Relaxed structures from a DFT study of the reaction Ti(NMe2)4 → Ti(NMe2)3* + NMe2* (dissociative adsorption) on Mo(110), with half a layer of O in threefold hollows (2×1)

They can include metastable forms and reference structures, such as a clean host or a free molecule. Learned potentials proposed many of the starting structures, and made any amorphous part.

A slab (C8H24Mo64N4O8Ti), relaxed in r2SCAN+rVV10 with the first 32 atoms held:
109
Lattice="10.8912 0 0 -3.6304 10.2683 0 0 0 27.5" pbc="T T F"
Mo 0.908 1.284 6
Mo 3.63 1.284 6
Mo 6.353 1.284 6
Mo 9.076 1.284 6
Mo 0 3.851 6
Mo 2.723 3.851 6
Mo 5.446 3.851 6
Mo 8.168 3.851 6
Mo -0.908 6.418 6
Mo 1.815 6.418 6
Mo 4.538 6.418 6
Mo 7.261 6.418 6
Mo -1.815 8.985 6
Mo 0.908 8.985 6
Mo 3.63 8.985 6
Mo 6.353 8.985 6
Mo 0 0 8.223
Mo 2.723 0 8.223
Mo 5.446 0 8.223
Mo 8.168 0 8.223
Mo -0.908 2.567 8.223
Mo 1.815 2.567 8.223
Mo 4.538 2.567 8.223
Mo 7.261 2.567 8.223
Mo -1.815 5.134 8.223
Mo 0.908 5.134 8.223
Mo 3.63 5.134 8.223
Mo 6.353 5.134 8.223
Mo -2.723 7.701 8.223
Mo 0 7.701 8.223
Mo 2.723 7.701 8.223
Mo 5.446 7.701 8.223
Mo 3.615 1.305 10.424
Mo 9.057 1.293 10.426
Mo 2.706 3.871 10.443
Mo 8.15 3.855 10.415
Mo 1.817 6.415 10.436
Mo 7.23 6.444 10.436
Mo 0.892 9.003 10.413
Mo 6.339 8.997 10.448
Mo 0.902 1.293 10.474
Mo 6.347 1.285 10.482
Mo -0.006 3.858 10.48
Mo 5.427 3.874 10.486
Mo -0.919 6.432 10.469
Mo 4.532 6.416 10.485
Mo -1.816 8.996 10.481
Mo 3.644 8.98 10.488
Mo 5.351 0.084 12.62
Mo 10.79 0.115 12.614
Mo 9.866 2.624 12.633
Mo 4.419 2.671 12.604
Mo 8.943 5.198 12.598
Mo 2.621 7.79 12.573
Mo 8.114 7.777 12.637
Mo 7.281 2.512 12.688
Mo 1.821 2.553 12.677
Mo 0.891 5.101 12.671
Mo 6.373 5.094 12.664
Mo 0.034 7.683 12.662
Mo 4.546 10.201 12.706
Mo -0.868 10.257 12.675
Mo 3.464 5.204 12.824
Mo 5.584 7.725 12.828
O 1.347 0.926 13.805
O 6.77 0.895 13.829
O 0.371 3.477 13.816
O 5.884 3.458 13.805
O -0.544 6.055 13.772
O -1.363 8.654 13.811
O 5.054 5.992 13.934
O 3.996 8.48 13.921
N 2.838 5.533 15.063
N 6.342 7.895 15.087
H 7.54 6.144 15.217
H 2.337 3.484 15.342
H 4.088 3.821 15.302
H 1.246 6.924 15.308
H 7.373 9.75 15.269
H 5.589 9.867 15.334
H -2.453 7.657 15.415
H 2.012 8.85 15.374
C 3.119 4.2 15.628
H 0.788 5.246 15.609
Ti 4.441 7.004 15.628
C 7.491 7.153 15.63
C 6.452 9.26 15.614
C 1.595 5.976 15.718
H 6.263 4.645 15.872
H 2.73 10.226 16.202
C 2.446 9.172 16.322
H 3.128 4.247 16.724
H 7.4 7.072 16.721
N 3.586 8.36 16.696
H 6.509 9.243 16.711
H 1.784 6.115 16.791
C 5.962 4.776 16.909
N 5.028 5.88 17.07
H 1.66 9.111 17.089
H 5.496 3.835 17.23
H 6.861 4.92 17.523
H 4.446 9.952 17.769
C 4.173 8.897 17.91
H 5.07 8.352 18.199
C 4.478 5.847 18.413
H 3.658 6.55 18.525
H 4.098 4.842 18.643
H 3.461 8.856 18.748
H 5.246 6.074 19.167

A slab (C8H24Mo64N4O8Ti), relaxed in r2SCAN+rVV10 with the first 32 atoms held:
109
Lattice="10.8912 0 0 -3.6304 10.2683 0 0 0 27.5" pbc="T T F"
Mo 0.908 1.284 6
Mo 3.63 1.284 6
Mo 6.353 1.284 6
Mo 9.076 1.284 6
Mo 0 3.851 6
Mo 2.723 3.851 6
Mo 5.446 3.851 6
Mo 8.168 3.851 6
Mo -0.908 6.418 6
Mo 1.815 6.418 6
Mo 4.538 6.418 6
Mo 7.261 6.418 6
Mo -1.815 8.985 6
Mo 0.908 8.985 6
Mo 3.63 8.985 6
Mo 6.353 8.985 6
Mo 0 0 8.223
Mo 2.723 0 8.223
Mo 5.446 0 8.223
Mo 8.168 0 8.223
Mo -0.908 2.567 8.223
Mo 1.815 2.567 8.223
Mo 4.538 2.567 8.223
Mo 7.261 2.567 8.223
Mo -1.815 5.134 8.223
Mo 0.908 5.134 8.223
Mo 3.63 5.134 8.223
Mo 6.353 5.134 8.223
Mo -2.723 7.701 8.223
Mo 0 7.701 8.223
Mo 2.723 7.701 8.223
Mo 5.446 7.701 8.223
Mo 3.609 1.293 10.428
Mo 9.055 1.3 10.411
Mo 8.146 3.869 10.422
Mo 7.245 6.436 10.42
Mo 0.889 8.997 10.426
Mo 6.335 9.008 10.416
Mo 0.902 1.292 10.475
Mo 6.34 1.288 10.477
Mo -0.004 3.858 10.482
Mo 2.717 3.874 10.452
Mo 5.424 3.88 10.481
Mo -0.91 6.424 10.477
Mo 1.832 6.41 10.463
Mo 4.541 6.425 10.519
Mo -1.821 8.993 10.481
Mo 3.621 8.994 10.475
Mo 5.334 0.065 12.632
Mo 10.776 0.087 12.61
Mo 9.852 2.631 12.612
Mo 4.395 2.67 12.601
Mo 8.942 5.225 12.62
Mo 2.605 7.773 12.617
Mo 8.066 7.781 12.617
Mo 1.807 2.523 12.691
Mo 7.259 2.538 12.672
Mo 0.907 5.086 12.68
Mo 6.365 5.125 12.681
Mo 0.01 7.663 12.679
Mo 5.464 7.669 12.67
Mo -0.882 10.233 12.699
Mo 4.551 10.248 12.67
Mo 3.5 5.139 12.973
O 1.296 0.893 13.814
O 6.736 0.911 13.804
O 0.339 3.45 13.793
O 5.847 3.478 13.773
O -0.499 6.026 13.81
O -1.408 8.606 13.813
O 4.063 8.643 13.79
O 5.124 6.115 14.001
H 1.836 7.089 14.872
H 5.931 8.377 15.085
N 3.022 5.313 15.169
H 2.302 3.346 15.502
H 3.448 7.384 15.518
H 7.626 2.939 15.633
H 1.069 4.592 15.646
C 2.614 6.672 15.551
H 7.639 8.29 15.587
H 5.481 1.94 15.716
C 2.119 4.365 15.845
C 6.596 8.16 15.919
H 7.89 4.58 16.246
Ti 5 5.507 16.172
C 7.348 3.652 16.425
N 5.921 3.874 16.421
C 5.191 2.627 16.521
H 4.113 2.789 16.455
N 6.358 6.848 16.453
H 2.182 6.682 16.554
H 6.409 8.943 16.674
H 2.28 4.416 16.927
H 7.684 3.221 17.38
H 5.395 2.127 17.48
H 8.203 6.733 17.464
C 7.126 6.673 17.677
H 4.202 7.84 17.765
N 4.194 5.739 17.924
H 6.925 5.708 18.141
H 6.891 7.459 18.407
H 4.116 3.726 18.532
C 3.939 7.053 18.473
H 2.879 7.185 18.744
C 3.958 4.727 18.926
H 2.929 4.776 19.316
H 4.522 7.218 19.392
H 4.629 4.859 19.791

A slab (C8H24Mo64N4O8Ti), relaxed in r2SCAN+rVV10 with the first 32 atoms held:
109
Lattice="10.8912 0 0 -3.6304 10.2683 0 0 0 27.5" pbc="T T F"
Mo 0.908 1.284 6
Mo 3.63 1.284 6
Mo 6.353 1.284 6
Mo 9.076 1.284 6
Mo 0 3.851 6
Mo 2.723 3.851 6
Mo 5.446 3.851 6
Mo 8.168 3.851 6
Mo -0.908 6.418 6
Mo 1.815 6.418 6
Mo 4.538 6.418 6
Mo 7.261 6.418 6
Mo -1.815 8.985 6
Mo 0.908 8.985 6
Mo 3.63 8.985 6
Mo 6.353 8.985 6
Mo 0 0 8.223
Mo 2.723 0 8.223
Mo 5.446 0 8.223
Mo 8.168 0 8.223
Mo -0.908 2.567 8.223
Mo 1.815 2.567 8.223
Mo 4.538 2.567 8.223
Mo 7.261 2.567 8.223
Mo -1.815 5.134 8.223
Mo 0.908 5.134 8.223
Mo 3.63 5.134 8.223
Mo 6.353 5.134 8.223
Mo -2.723 7.701 8.223
Mo 0 7.701 8.223
Mo 2.723 7.701 8.223
Mo 5.446 7.701 8.223
Mo 3.617 1.306 10.412
Mo 2.694 3.887 10.44
Mo 8.151 3.867 10.415
Mo 7.248 6.431 10.427
Mo 0.885 8.996 10.402
Mo 6.348 9.015 10.448
Mo 0.91 1.292 10.492
Mo 6.345 1.293 10.467
Mo 9.08 1.281 10.456
Mo -0.016 3.848 10.463
Mo 5.435 3.875 10.483
Mo -0.904 6.41 10.481
Mo 1.809 6.41 10.456
Mo 4.545 6.427 10.494
Mo -1.838 9.011 10.485
Mo 3.625 8.996 10.468
Mo 5.316 0.074 12.606
Mo 1.828 2.533 12.642
Mo 4.432 2.68 12.6
Mo 9.873 2.688 12.588
Mo 8.991 5.218 12.628
Mo 2.596 7.801 12.575
Mo 8.048 7.786 12.609
Mo 7.29 2.543 12.681
Mo 6.381 5.112 12.691
Mo -0.008 7.662 12.653
Mo 5.46 7.656 12.675
Mo -0.882 10.238 12.657
Mo 4.521 10.227 12.666
Mo 0.954 5.07 12.839
Mo 3.549 5.189 12.766
Mo 10.716 0.039 12.878
O 6.719 0.901 13.787
O 5.865 3.467 13.813
O -0.514 6.07 13.845
O -1.373 8.611 13.795
O 4.042 8.593 13.784
O 1.482 0.943 13.93
O 5.033 6.066 13.881
O 0.424 3.291 14.028
N 2.33 5.446 14.514
H 1.761 7.514 14.657
H 2.881 3.464 15.071
N 10.244 0.114 15.2
C 2.165 6.685 15.27
H 8.402 1.146 15.448
Ti 0.455 1.86 15.44
C 2.696 4.443 15.518
H -0.931 4.655 15.504
H -2.649 9.034 15.475
H 4.645 9.647 15.524
H 6.636 8.296 15.585
H -0.873 10.148 15.614
H 3.117 7.013 15.698
C 8.897 0.237 15.785
C 7.225 9.193 15.822
H 3.616 4.753 16.028
H 1.421 6.545 16.065
H 3.912 1.09 16.195
H 8.504 4.065 16.33
H 1.894 4.345 16.259
C 2.976 0.56 16.432
C -1.294 4.179 16.41
N -0.645 2.903 16.625
N 1.889 1.497 16.674
H 8.975 0.263 16.876
H 7.239 9.308 16.915
H -1.102 4.859 17.254
H -0.467 10.225 17.332
H 3.178 2.752 17.773
C 2.199 2.262 17.869
C 9.891 2.376 17.929
H 8.808 2.21 18.008
H -0.492 1.43 18.129
H 1.452 3.029 18.056
H 2.257 1.604 18.748
H -0.723 3.084 18.724

A slab (C8H24Mo64N4O8Ti), relaxed in r2SCAN+rVV10 with the first 32 atoms held:
109
Lattice="10.8912 0 0 -3.6304 10.2683 0 0 0 27.5" pbc="T T F"
Mo 0.908 1.284 6
Mo 3.63 1.284 6
Mo 6.353 1.284 6
Mo 9.076 1.284 6
Mo 0 3.851 6
Mo 2.723 3.851 6
Mo 5.446 3.851 6
Mo 8.168 3.851 6
Mo -0.908 6.418 6
Mo 1.815 6.418 6
Mo 4.538 6.418 6
Mo 7.261 6.418 6
Mo -1.815 8.985 6
Mo 0.908 8.985 6
Mo 3.63 8.985 6
Mo 6.353 8.985 6
Mo 0 0 8.223
Mo 2.723 0 8.223
Mo 5.446 0 8.223
Mo 8.168 0 8.223
Mo -0.908 2.567 8.223
Mo 1.815 2.567 8.223
Mo 4.538 2.567 8.223
Mo 7.261 2.567 8.223
Mo -1.815 5.134 8.223
Mo 0.908 5.134 8.223
Mo 3.63 5.134 8.223
Mo 6.353 5.134 8.223
Mo -2.723 7.701 8.223
Mo 0 7.701 8.223
Mo 2.723 7.701 8.223
Mo 5.446 7.701 8.223
Mo 3.618 1.302 10.411
Mo 2.695 3.887 10.436
Mo 8.149 3.87 10.411
Mo 7.249 6.432 10.429
Mo 0.884 8.993 10.406
Mo 6.349 9.015 10.45
Mo 0.911 1.288 10.487
Mo 6.347 1.292 10.465
Mo 9.079 1.28 10.451
Mo -0.016 3.851 10.459
Mo 5.434 3.876 10.481
Mo -0.905 6.41 10.488
Mo 1.808 6.412 10.463
Mo 4.546 6.428 10.494
Mo -1.837 9.01 10.49
Mo 3.625 8.995 10.472
Mo 5.315 0.069 12.608
Mo 1.827 2.533 12.622
Mo 4.435 2.681 12.594
Mo 9.873 2.685 12.569
Mo 8.994 5.22 12.635
Mo 2.597 7.803 12.586
Mo 8.049 7.789 12.613
Mo 7.285 2.54 12.668
Mo 6.381 5.112 12.691
Mo -0.007 7.654 12.671
Mo 5.459 7.658 12.679
Mo -0.88 10.232 12.665
Mo 4.524 10.226 12.667
Mo 0.953 5.067 12.845
Mo 3.548 5.185 12.766
Mo 10.717 0.05 12.872
O 6.719 0.902 13.784
O 5.871 3.467 13.813
O -1.377 8.612 13.808
O 4.048 8.6 13.797
O 1.488 0.963 13.922
O -0.52 6.054 13.864
O 5.031 6.065 13.882
O 0.427 3.268 13.998
N 2.334 5.404 14.526
H 1.788 7.469 14.699
H 2.858 3.412 15.02
N 10.191 0.18 15.206
H 8.903 3.274 15.218
H 3.529 1.405 15.347
C 2.188 6.633 15.301
H 8.341 1.206 15.425
Ti 0.472 1.863 15.473
C 2.701 4.376 15.505
H 6.569 8.349 15.497
H -2.707 9.096 15.49
H 4.607 9.728 15.635
H 3.149 6.948 15.723
C 8.861 0.338 15.82
C 7.15 9.232 15.799
H 3.644 4.646 15.995
H -1.558 4.738 16.1
H 1.454 6.489 16.103
C 9.196 3.652 16.205
C 3.257 1.044 16.34
H 1.919 4.271 16.267
H -0.161 10.232 16.36
N 1.867 1.301 16.644
N -0.487 3.012 16.687
H 8.975 0.463 16.904
H 8.349 3.472 16.882
H 7.106 9.287 16.894
H 3.919 1.53 17.071
C -0.09 3.598 17.949
H -0.032 4.694 17.865
C 1.529 0.805 17.965
H -1.859 10.005 18.049
H 0.466 0.929 18.177
H 0.884 3.233 18.265
H 2.096 1.331 18.746
H -0.821 3.379 18.741

A slab (C8H24Mo64N4O8Ti), relaxed in r2SCAN+rVV10 with the first 32 atoms held:
109
Lattice="10.8912 0 0 -3.6304 10.2683 0 0 0 27.5" pbc="T T F"
Mo 0.908 1.284 6
Mo 3.63 1.284 6
Mo 6.353 1.284 6
Mo 9.076 1.284 6
Mo 0 3.851 6
Mo 2.723 3.851 6
Mo 5.446 3.851 6
Mo 8.168 3.851 6
Mo -0.908 6.418 6
Mo 1.815 6.418 6
Mo 4.538 6.418 6
Mo 7.261 6.418 6
Mo -1.815 8.985 6
Mo 0.908 8.985 6
Mo 3.63 8.985 6
Mo 6.353 8.985 6
Mo 0 0 8.223
Mo 2.723 0 8.223
Mo 5.446 0 8.223
Mo 8.168 0 8.223
Mo -0.908 2.567 8.223
Mo 1.815 2.567 8.223
Mo 4.538 2.567 8.223
Mo 7.261 2.567 8.223
Mo -1.815 5.134 8.223
Mo 0.908 5.134 8.223
Mo 3.63 5.134 8.223
Mo 6.353 5.134 8.223
Mo -2.723 7.701 8.223
Mo 0 7.701 8.223
Mo 2.723 7.701 8.223
Mo 5.446 7.701 8.223
Mo 3.614 1.31 10.415
Mo 9.059 1.298 10.414
Mo 2.704 3.864 10.422
Mo 8.145 3.859 10.412
Mo 1.811 6.436 10.434
Mo 7.222 6.443 10.437
Mo 0.919 8.988 10.439
Mo 0.901 1.294 10.47
Mo 6.346 1.29 10.476
Mo -0.004 3.855 10.474
Mo 5.435 3.864 10.487
Mo -0.922 6.436 10.461
Mo 4.511 6.437 10.507
Mo -1.804 8.998 10.473
Mo 3.65 8.98 10.515
Mo 6.351 8.981 10.463
Mo 5.334 0.108 12.591
Mo 10.789 0.12 12.604
Mo 4.429 2.646 12.615
Mo 9.885 2.62 12.63
Mo 8.918 5.195 12.565
Mo 7.292 2.535 12.675
Mo 1.853 2.553 12.682
Mo 0.899 5.086 12.67
Mo 6.323 5.094 12.696
Mo 3.502 5.277 12.652
Mo -0.003 7.663 12.651
Mo 8.088 7.721 12.725
Mo -0.885 10.234 12.653
Mo 4.538 10.203 12.686
Mo 2.543 7.703 12.82
Mo 5.537 7.698 12.827
O -0.575 5.997 13.743
O 1.376 0.936 13.794
O 6.805 0.928 13.798
O 0.385 3.464 13.813
O 5.866 3.451 13.806
O -1.303 8.631 13.845
O 4.899 6.011 14.022
O 4.123 8.62 14.01
N 6.982 7.844 14.532
H 6.549 9.916 14.803
H 7.257 5.773 15
N 1.91 7.724 15.107
H 2.262 9.825 15.188
C 7.087 9.087 15.298
H 0.555 9.336 15.318
H 4.559 4.089 15.364
Ti 3.888 7.129 15.435
H -2.76 9.376 15.442
H 1.107 5.795 15.54
C 7.333 6.76 15.465
H -0.066 7.122 15.598
C 1.586 9.077 15.59
C 0.966 6.839 15.813
H 8.368 6.885 15.807
H 4.11 10.158 15.931
H 2.989 3.613 16.048
C 3.917 4.176 16.234
H 6.673 6.775 16.34
H 6.6 8.967 16.263
N 3.637 5.564 16.547
H 1.655 9.115 16.685
H 1.116 6.951 16.889
N 4.468 8.295 16.877
C 4.353 9.747 16.908
H 4.427 3.688 17.078
H 5.293 10.208 17.241
H 3.579 10.065 17.621
H 2.041 5.055 17.829
C 2.983 5.62 17.843
H 2.766 6.644 18.143
H 5.217 6.774 18.133
C 5.085 7.853 18.116
H 6.074 8.32 18.246
H 3.619 5.163 18.614
H 4.484 8.148 18.988

A slab (C8H24Mo64N4O8Ti), relaxed in r2SCAN+rVV10 with the first 32 atoms held:
109
Lattice="10.8912 0 0 -3.6304 10.2683 0 0 0 27.5" pbc="T T F"
Mo 0.908 1.284 6
Mo 3.63 1.284 6
Mo 6.353 1.284 6
Mo 9.076 1.284 6
Mo 0 3.851 6
Mo 2.723 3.851 6
Mo 5.446 3.851 6
Mo 8.168 3.851 6
Mo -0.908 6.418 6
Mo 1.815 6.418 6
Mo 4.538 6.418 6
Mo 7.261 6.418 6
Mo -1.815 8.985 6
Mo 0.908 8.985 6
Mo 3.63 8.985 6
Mo 6.353 8.985 6
Mo 0 0 8.223
Mo 2.723 0 8.223
Mo 5.446 0 8.223
Mo 8.168 0 8.223
Mo -0.908 2.567 8.223
Mo 1.815 2.567 8.223
Mo 4.538 2.567 8.223
Mo 7.261 2.567 8.223
Mo -1.815 5.134 8.223
Mo 0.908 5.134 8.223
Mo 3.63 5.134 8.223
Mo 6.353 5.134 8.223
Mo -2.723 7.701 8.223
Mo 0 7.701 8.223
Mo 2.723 7.701 8.223
Mo 5.446 7.701 8.223
Mo 3.618 1.306 10.412
Mo 9.048 1.293 10.414
Mo 2.689 3.873 10.432
Mo 8.151 3.863 10.426
Mo 7.259 6.44 10.441
Mo 0.897 9.003 10.398
Mo 0.903 1.288 10.468
Mo 6.346 1.293 10.477
Mo -0.029 3.855 10.473
Mo 5.433 3.873 10.479
Mo -0.913 6.428 10.495
Mo 1.805 6.412 10.458
Mo 4.543 6.428 10.48
Mo -1.81 8.991 10.492
Mo 3.624 8.992 10.465
Mo 6.366 8.996 10.452
Mo 5.355 0.068 12.62
Mo 10.771 0.1 12.602
Mo 1.793 2.524 12.645
Mo 4.427 2.66 12.608
Mo 9.866 2.659 12.602
Mo 8.964 5.289 12.636
Mo 0.01 7.679 12.633
Mo 2.593 7.831 12.603
Mo 7.282 2.531 12.696
Mo 3.512 5.132 12.726
Mo 6.355 5.098 12.683
Mo 5.424 7.644 12.656
Mo -0.878 10.226 12.654
Mo 4.562 10.243 12.677
Mo 0.941 5.116 12.823
Mo 7.984 7.693 12.87
O 1.36 0.905 13.784
O 6.741 0.903 13.813
O 0.362 3.389 13.833
O 5.848 3.461 13.818
O 4.962 6.03 13.823
O 4.085 8.621 13.81
O -1.264 8.636 13.921
O -0.462 6.095 14.04
N 2.35 5.233 14.514
H 1.965 7.323 14.768
H 2.631 3.16 14.966
N 7.613 7.686 15.186
C 2.324 6.442 15.328
H -2.913 9.783 15.324
Ti -1.267 7.21 15.444
H 6.27 9.313 15.439
H -0.853 4.149 15.535
C 2.581 4.133 15.462
H 6.862 5.731 15.548
H -0.881 10.255 15.606
H 3.318 6.674 15.727
H 5.665 7.025 15.691
C 7.298 9.03 15.709
C 6.707 6.759 15.878
H 3.536 4.288 15.979
H 0.844 10.146 15.996
H 1.77 4.09 16.199
H 1.619 6.317 16.155
C -0.17 9.887 16.34
H 8.582 3.878 16.518
C -1.319 4.361 16.494
N -0.301 8.455 16.561
N -1.427 5.788 16.726
H 7.365 9.034 16.806
H 6.878 6.817 16.957
H 3.289 0.164 17.279
H -0.712 3.886 17.28
H 1.6 8.354 17.474
C 0.554 8.082 17.675
H 0.511 7.013 17.869
C -1.874 6.045 18.081
H 8.065 5.536 18.285
H -2.01 7.114 18.258
H 0.255 8.614 18.59
H -1.147 5.667 18.814
